Relaxed crystal structures

MgTi4C4O (I4/mmm), relaxed in r2SCAN:
{"group": "I4/mmm", "cell": {"a": 3.035, "c": 21.974}, "sites": [["Mg", "2a", 0, 0, 0], ["O", "2b", 0, 0, 0.5], ["C", "4e", 0, 0, 0.1019], ["Ti", "4e", 0, 0, 0.2007], ["C", "4e", 0, 0, 0.2998], ["Ti", "4e", 0, 0, 0.3977]]}

LiTi4C3ON (R3m), relaxed in r2SCAN:
{"group": "R3m", "cell": {"a": 3.032, "c": 37.327}, "sites": [["Li", "3a", 0, 0, 0], ["O", "3a", 0, 0, 0.7075], ["Ti", "3a", 0, 0, 0.4033], ["C", "3a", 0, 0, 0.1022], ["Ti", "3a", 0, 0, 0.804], ["C", "3a", 0, 0, 0.5031], ["Ti", "3a", 0, 0, 0.2048], ["C", "3a", 0, 0, 0.9032], ["Ti", "3a", 0, 0, 0.6067], ["N", "3a", 0, 0, 0.2998]]}

ScTi4C4O (I4/mmm), relaxed in r2SCAN:
{"group": "I4/mmm", "cell": {"a": 3.063, "c": 22.175}, "sites": [["Sc", "2a", 0, 0, 0], ["O", "2b", 0, 0, 0.5], ["C", "4e", 0, 0, 0.1021], ["Ti", "4e", 0, 0, 0.2022], ["C", "4e", 0, 0, 0.2992], ["Ti", "4e", 0, 0, 0.3926]]}

ScTi4C4O (P4/nmm), relaxed in r2SCAN:
{"group": "P4/nmm", "origin": 2, "cell": {"a": 3.069, "c": 22.148}, "sites": [["Sc", "2c", 0.25, 0.25, 0.0577], ["C", "2c", 0.25, 0.25, 0.1563], ["Ti", "2c", 0.25, 0.25, 0.2586], ["C", "2c", 0.25, 0.25, 0.3535], ["Ti", "2c", 0.25, 0.25, 0.4516], ["C", "2c", 0.25, 0.25, 0.5488], ["Ti", "2c", 0.25, 0.25, 0.6451], ["C", "2c", 0.25, 0.25, 0.7446], ["Ti", "2c", 0.25, 0.25, 0.8361], ["O", "2c", 0.25, 0.25, 0.9533]]}

ScTi4C4O (P42/m), relaxed in r2SCAN:
{"group": "P4_2/m", "cell": {"a": 9.827, "c": 4.317}, "sites": [["Sc", "4j", 0.1588, 0.0526, 0], ["O", "4j", 0.9523, 0.1437, 0], ["Ti", "4j", 0.0577, 0.3612, 0], ["C", "4j", 0.3536, 0.9467, 0], ["Ti", "4j", 0.7365, 0.2554, 0], ["C", "4j", 0.2505, 0.2552, 0], ["Ti", "4j", 0.4473, 0.1517, 0], ["C", "4j", 0.8505, 0.4478, 0], ["Ti", "4j", 0.6472, 0.5468, 0], ["C", "4j", 0.5495, 0.3507, 0]]}
